Relaxed structures from a DFT study of interstitial H near the interface of pseudomorphic Si0.5Ge0.5 on Si(001)

They can include metastable forms and reference structures, such as a clean host or a free molecule. Learned potentials proposed many of the starting structures, and made any amorphous part.

A periodic cell (Ge120HSi360, charge +1), relaxed in HSE06:
481
Lattice="12.174 12.174 0 -12.174 12.174 0 0 0 33.1968" pbc="T T T"
Si -0.587 1.819 0.671
Ge -1.834 5.472 0.663
Ge 1.825 6.674 0.708
Si -6.716 7.959 0.675
Si 5.461 7.971 0.684
Ge -3.06 9.162 0.697
Ge 9.112 9.165 0.699
Ge 0.624 10.311 0.697
Si -7.912 11.571 0.718
Si 4.265 11.574 0.725
Ge -4.269 12.768 0.683
Ge 7.905 12.771 0.688
Si -0.585 13.992 0.67
Si -9.138 15.197 0.723
Si 3.041 15.195 0.73
Si -5.507 16.442 0.664
Si 6.669 16.44 0.668
Ge -1.834 17.647 0.661
Ge 1.83 18.841 0.712
Ge 0.624 22.484 0.696
Ge -6.104 6.111 2.047
Ge 6.071 6.113 2.045
Ge 0.02 0.021 2.106
Ge -1.183 3.628 2.094
Si 2.398 4.817 2.098
Ge -2.391 7.318 2.127
Si 1.224 8.498 2.122
Si -7.294 9.753 2.075
Si 4.891 9.766 2.094
Si -3.699 10.962 2.119
Si 8.474 10.963 2.124
Ge 0.023 12.196 2.108
Si -8.534 13.38 2.098
Si 3.65 13.383 2.11
Ge -4.934 14.626 2.096
Ge 7.245 14.627 2.105
Ge -1.176 15.804 2.091
Si 2.411 16.988 2.109
Ge -2.389 19.493 2.125
Si 1.224 20.669 2.119
Si 0.619 4.26 3.516
Ge 4.211 5.489 3.477
Ge -4.278 6.729 3.523
Si -0.54 7.88 3.516
Ge -9.122 9.149 3.502
Ge 3.054 9.155 3.505
Si -5.504 10.338 3.479
Si 6.677 10.366 3.508
Ge -1.86 11.556 3.505
Ge 10.312 11.559 3.505
Si -10.316 12.79 3.509
Si 1.862 12.79 3.512
Si -6.743 13.963 3.499
Si 5.441 13.964 3.515
Ge -3.052 15.215 3.504
Ge 9.122 15.216 3.518
Si 0.623 16.433 3.518
Ge 4.227 17.648 3.496
Ge -4.279 18.911 3.522
Si -0.54 20.055 3.515
Si -6.134 12.138 4.847
Ge 1.212 2.428 4.937
Si 0.02 6.066 4.884
Si 3.64 7.309 4.896
Si -4.894 8.563 4.89
Si 7.281 8.568 4.893
Ge -1.182 9.702 4.904
Si -9.719 11.004 4.896
Si 2.467 11.009 4.902
Si 6.078 12.174 4.897
Ge 1.221 14.604 4.941
Ge -7.351 15.796 4.909
Ge 4.86 15.792 4.939
Ge -3.671 17.045 4.95
Si 0.027 18.242 4.882
Si 3.645 19.481 4.894
Ge -1.185 21.876 4.901
Ge -3.681 4.873 4.962
Ge -2.459 13.395 4.983
Ge 9.718 13.387 4.99
Ge -1.782 5.479 6.345
Ge 1.838 6.664 6.309
Ge -6.702 7.902 6.286
Ge 5.467 7.912 6.284
Ge -3.055 9.089 6.318
Ge 0.646 10.421 6.331
Si -7.921 11.589 6.268
Si 4.265 11.602 6.274
Si -4.358 12.723 6.254
Si 7.842 12.794 6.327
Si -5.529 16.441 6.3
Ge -1.783 17.671 6.344
Ge 1.845 18.84 6.311
Ge -3.058 21.272 6.319
Ge 0.637 22.598 6.332
Si -0.606 1.818 6.375
Si 3.021 3.062 6.361
Si -0.599 13.977 6.376
Si 3.037 15.23 6.365
Si 6.683 16.392 6.353
Si -5.181 14.502 7.522
Si -1.185 3.628 7.724
Si 2.455 4.854 7.746
Ge 1.203 8.527 7.737
Ge -7.329 9.775 7.694
Ge 4.849 9.785 7.7
Ge -3.637 10.985 7.724
Ge 8.547 10.994 7.722
Ge -8.547 13.382 7.731
Ge 3.661 13.392 7.745
Si 7.26 14.59 7.716
Si -1.081 15.838 7.697
Si 2.502 17.038 7.741
Ge 1.203 20.703 7.734
Si -0.002 0.042 7.783
Si -2.452 7.281 7.757
Si 0.018 12.214 7.788
Ge -6.107 18.235 7.756
Ge 6.095 18.23 7.751
Si -2.449 19.467 7.758
H -3.814 14.736 8.239
Si -4.244 6.695 9.125
Ge -5.481 10.359 9.15
Si -1.788 11.545 9.126
Si 10.377 11.552 9.142
Si 5.487 14.044 9.149
Ge 9.127 15.191 9.077
Si -4.256 18.889 9.108
Ge 0.625 4.241 9.159
Si 4.233 5.45 9.152
Ge -0.647 7.905 9.181
Ge -9.141 9.155 9.182
Ge 3.034 9.157 9.18
Ge 6.697 10.378 9.15
Si -10.371 12.794 9.165
Si 1.827 12.797 9.165
Si -6.745 14.021 9.18
Ge 0.695 16.436 9.179
Si 4.268 17.625 9.158
Ge -0.644 20.087 9.185
Ge -2.693 15.313 9.351
Ge -3.654 4.871 10.519
Si -9.771 11.003 10.537
Si 2.405 11.002 10.541
Si -7.352 15.83 10.542
Si 4.843 15.818 10.54
Si 1.264 2.42 10.575
Si 0.037 6.08 10.565
Ge 3.658 7.27 10.586
Ge -4.857 8.494 10.569
Ge 7.311 8.508 10.568
Si -1.261 9.755 10.554
Ge -6.059 12.222 10.583
Ge 6.11 12.244 10.581
Ge -2.383 13.293 10.629
Ge 9.738 13.36 10.553
Si 1.289 14.589 10.583
Ge -3.683 17.127 10.583
Si 0.047 18.266 10.569
Ge 3.666 19.442 10.584
Si -1.258 21.936 10.557
Ge -1.8 5.495 11.949
Ge 0.587 10.366 11.938
Ge 0.588 22.544 11.941
Ge -0.57 1.809 11.975
Si 3.047 3.052 11.967
Si 1.821 6.637 11.972
Si -6.679 7.885 11.975
Si 5.491 7.887 11.972
Si -3.049 9.188 11.961
Si 9.127 9.193 11.961
Ge -7.961 11.607 11.96
Ge 4.218 11.608 11.957
Si -4.245 12.796 12.032
Si 7.939 12.798 12.015
Ge -0.518 13.977 12.021
Si 3.068 15.227 11.971
Ge -5.526 16.387 11.98
Ge 6.674 16.397 11.96
Ge -1.775 17.694 11.982
Si 1.831 18.817 11.978
Ge 1.218 8.485 13.343
Ge -7.282 9.729 13.346
Ge 4.89 9.731 13.345
Ge 1.224 20.665 13.346
Ge -1.212 3.658 13.415
Si 2.435 4.852 13.37
Ge 6.055 6.087 13.424
Ge -2.48 7.345 13.368
Si -3.609 10.979 13.367
Si 8.563 10.987 13.361
Si 0.009 12.137 13.42
Si -8.525 13.438 13.359
Si 3.657 13.436 13.363
Si -4.837 14.599 13.399
Si 7.339 14.6 13.384
Ge -1.209 15.833 13.429
Si 2.441 17.025 13.37
Ge 6.061 18.252 13.418
Ge -2.476 19.542 13.389
Si -0.014 24.331 13.392
Si 0.64 4.277 14.768
Si 4.211 5.453 14.804
Si -4.263 6.666 14.796
Ge -0.631 7.951 14.81
Ge 3.066 9.077 14.798
Ge -5.436 10.381 14.779
Ge 6.739 10.382 14.775
Si -1.814 11.559 14.769
Si 10.358 11.562 14.763
Ge -10.345 12.794 14.751
Ge 1.848 12.789 14.767
Ge -6.695 14.007 14.789
Ge 5.49 14.009 14.785
Si -3.07 15.241 14.795
Si 9.103 15.241 14.785
Si 0.649 16.454 14.774
Si 4.217 17.628 14.802
Si -4.264 18.841 14.801
Ge -0.62 20.134 14.821
Ge 3.069 21.254 14.802
Ge 1.223 2.47 16.2
Si -3.656 4.867 16.172
Ge 0.013 6.072 16.2
Si 3.656 7.251 16.205
Ge -4.854 8.494 16.201
Ge 7.318 8.498 16.201
Si -1.228 9.788 16.198
Ge 2.453 10.946 16.218
Ge -9.728 10.954 16.209
Si -6.087 12.179 16.206
Si 6.089 12.18 16.204
Ge -2.446 13.393 16.171
Ge 9.727 13.396 16.166
Ge 1.226 14.643 16.205
Si -7.308 15.85 16.187
Si 4.869 15.848 16.185
Si -3.656 17.043 16.177
Ge 0.016 18.248 16.205
Si 3.659 19.424 16.204
Si -1.228 21.971 16.201
Si -5.48 16.446 17.545
Si 6.695 16.446 17.543
Si -0.618 1.835 17.583
Si -1.852 5.459 17.566
Si 1.849 6.698 17.592
Si -6.716 7.893 17.575
Si 5.457 7.893 17.575
Si -3.016 9.143 17.58
Si 0.583 10.356 17.58
Si -7.883 11.572 17.586
Si 4.298 11.57 17.589
Si -4.283 12.777 17.575
Si 7.893 12.777 17.573
Si -0.616 14.009 17.587
Si -9.093 15.232 17.581
Si 3.085 15.233 17.582
Si -1.85 17.634 17.569
Si 1.853 18.874 17.595
Si -3.015 21.319 17.579
Si 0.584 22.534 17.582
Si -0.004 0.012 18.938
Si -1.23 3.653 18.938
Si 2.447 4.87 18.944
Si -6.083 6.081 18.93
Si -2.424 7.301 18.922
Si 1.214 8.528 18.93
Si -7.303 9.731 18.93
Si 4.873 9.73 18.933
Si -3.656 10.958 18.934
Si 8.518 10.959 18.933
Si -0.004 12.183 18.937
Si -8.508 13.398 18.934
Si 3.667 13.397 18.935
Si -4.876 14.619 18.917
Si 7.299 14.619 18.915
Si -1.229 15.827 18.94
Si 2.45 17.044 18.945
Si -6.084 18.256 18.931
Si -2.424 19.477 18.923
Si 1.215 20.704 18.93
Si 0.608 4.261 20.286
Si 4.27 5.479 20.3
Si -4.255 6.699 20.282
Si -0.605 7.905 20.29
Si -9.133 9.14 20.289
Si 3.04 9.139 20.289
Si -5.478 10.34 20.291
Si 6.698 10.339 20.292
Si -1.831 11.571 20.292
Si 10.343 11.572 20.292
Si -10.343 12.79 20.286
Si 1.831 12.788 20.285
Si -6.689 14.008 20.293
Si 5.486 14.008 20.293
Si -3.054 15.217 20.291
Si 9.119 15.217 20.29
Si 0.609 16.435 20.287
Si 4.272 17.653 20.301
Si -4.255 18.874 20.282
Si -0.604 20.08 20.29
Si 1.216 2.438 21.646
Si -3.653 4.873 21.645
Si 3.654 7.31 21.646
Si -4.866 8.518 21.649
Si -1.219 9.737 21.642
Si -9.74 10.964 21.647
Si 2.434 10.963 21.647
Si -6.085 12.174 21.643
Si 6.09 12.174 21.643
Si 1.217 14.61 21.646
Si -3.653 17.048 21.646
Si 3.654 19.484 21.646
Si -1.219 21.912 21.642
Si 0.004 6.084 21.65
Si 7.309 8.518 21.651
Si -2.442 13.394 21.651
Si 9.732 13.394 21.651
Si -7.3 15.828 21.657
Si 4.874 15.827 21.657
Si 0.005 18.259 21.65
Si -0.611 1.828 23.004
Si 3.042 3.046 23.006
Si -1.825 5.477 23.005
Si 1.829 6.697 23.006
Si -6.695 7.915 23.006
Si 5.479 7.915 23.006
Si -3.041 9.129 23.006
Si 0.606 10.35 23.001
Si -7.912 11.57 23.003
Si 4.262 11.569 23.003
Si -4.264 12.78 23.008
Si 7.911 12.78 23.008
Si -0.611 14.002 23.004
Si 3.042 15.219 23.005
Si -5.475 16.439 23.011
Si 6.7 16.438 23.01
Si -1.825 17.652 23.005
Si 1.83 18.872 23.006
Si -3.04 21.303 23.007
Si 0.606 22.524 23.002
Si -0.004 0.002 24.362
Si -1.218 3.653 24.364
Si 2.435 4.872 24.364
Si -6.088 6.089 24.366
Si 6.087 6.089 24.366
Si -2.433 7.303 24.364
Si 1.215 8.524 24.361
Si -7.304 9.742 24.36
Si 4.87 9.742 24.36
Si -3.653 10.954 24.365
Si 8.521 10.954 24.365
Si -0.004 12.175 24.361
Si -8.523 13.394 24.362
Si 3.651 13.394 24.361
Si -4.868 14.609 24.364
Si 7.306 14.608 24.364
Si -1.218 15.827 24.364
Si 2.435 17.045 24.364
Si -2.433 19.477 24.365
Si 1.215 20.698 24.361
Si -3.042 3.041 25.723
Si 0.608 4.266 25.722
Si 4.261 5.477 25.722
Si -4.26 6.694 25.723
Si -0.609 7.916 25.723
Si -9.132 9.133 25.716
Si 3.043 9.133 25.716
Si -5.48 10.346 25.72
Si 6.694 10.346 25.721
Si -1.828 11.566 25.723
Si 10.345 11.566 25.723
Si -10.35 12.787 25.718
Si 1.824 12.786 25.717
Si -6.697 14.001 25.719
Si 5.478 14.001 25.719
Si -3.042 15.215 25.723
Si 0.608 16.44 25.721
Si 4.261 17.651 25.722
Si -4.259 18.869 25.723
Si -0.609 20.089 25.723
Si 1.217 2.44 27.077
Si -3.653 4.866 27.081
Si -0.002 6.091 27.082
Si 3.647 7.305 27.074
Si -4.872 8.52 27.078
Si 7.302 8.52 27.079
Si -1.22 9.741 27.082
Si -9.74 10.96 27.072
Si 2.434 10.96 27.072
Si -6.09 12.173 27.075
Si 6.085 12.174 27.076
Si -2.435 13.391 27.084
Si 9.738 13.391 27.084
Si 1.217 14.613 27.076
Si -7.303 15.825 27.079
Si 4.871 15.824 27.079
Si -3.653 17.04 27.081
Si -0.002 18.264 27.082
Si 3.647 19.479 27.073
Si -1.221 21.915 27.082
Si -0.606 1.828 28.437
Si 3.044 3.047 28.436
Si -1.828 5.477 28.439
Si 1.825 6.702 28.439
Si -6.701 7.906 28.43
Si 5.473 7.907 28.431
Si -3.05 9.133 28.439
Si 9.124 9.133 28.44
Si 0.611 10.354 28.432
Si -7.916 11.566 28.432
Si 4.258 11.566 28.432
Si -4.267 12.782 28.436
Si 7.907 12.782 28.437
Si -0.605 14.001 28.437
Si 3.044 15.219 28.435
Si -5.479 16.43 28.441
Si 6.695 16.429 28.441
Si -1.828 17.651 28.44
Si 1.825 18.874 28.438
Si 0.61 22.527 28.431
Si -1.216 3.651 29.797
Si 2.438 4.875 29.794
Si 6.077 6.082 29.793
Si -2.447 7.303 29.794
Si 1.218 8.533 29.793
Si -7.309 9.733 29.78
Si 4.866 9.735 29.782
Si -3.658 10.961 29.798
Si 8.516 10.961 29.799
Si -12.164 12.178 29.794
Si 0.012 12.178 29.795
Si -8.526 13.392 29.791
Si 3.649 13.392 29.793
Si -4.877 14.601 29.802
Si 7.297 14.601 29.803
Si -1.215 15.824 29.797
Si 2.437 17.046 29.793
Si 6.077 18.255 29.793
Si -2.446 19.476 29.795
Si 1.216 20.706 29.792
Si 0.617 4.255 31.15
Si -0.616 7.92 31.137
Si -9.127 9.132 31.149
Si -5.493 10.347 31.144
Si 6.681 10.349 31.146
Si -1.82 11.573 31.142
Si 10.354 11.574 31.143
Si -0.615 20.093 31.139
Si 4.258 5.481 31.165
Si -4.278 6.695 31.152
Si 3.048 9.135 31.152
Si -10.339 12.779 31.163
Si 1.837 12.779 31.166
Si -6.712 14.002 31.16
Si 5.463 14.001 31.162
Si -3.044 15.21 31.151
Si 9.129 15.21 31.152
Si 0.619 16.427 31.151
Si 4.257 17.649 31.163
Si -4.278 18.87 31.153
Si 1.232 2.434 32.522
Si -3.693 4.854 32.497
Si 0.001 6.092 32.475
Si 3.667 7.32 32.515
Si -4.899 8.522 32.504
Si 7.275 8.524 32.505
Si -1.22 9.747 32.489
Si -9.704 10.956 32.519
Si 2.473 10.958 32.524
Si -6.123 12.162 32.504
Si 6.052 12.164 32.508
Si -2.408 13.395 32.51
Si 9.765 13.394 32.512
Si 1.237 14.608 32.526
Si -7.334 15.821 32.53
Si 4.842 15.82 32.532
Si -3.692 17.028 32.495
Si 0.004 18.265 32.477
Si 3.663 19.487 32.509
Si -1.221 21.92 32.49
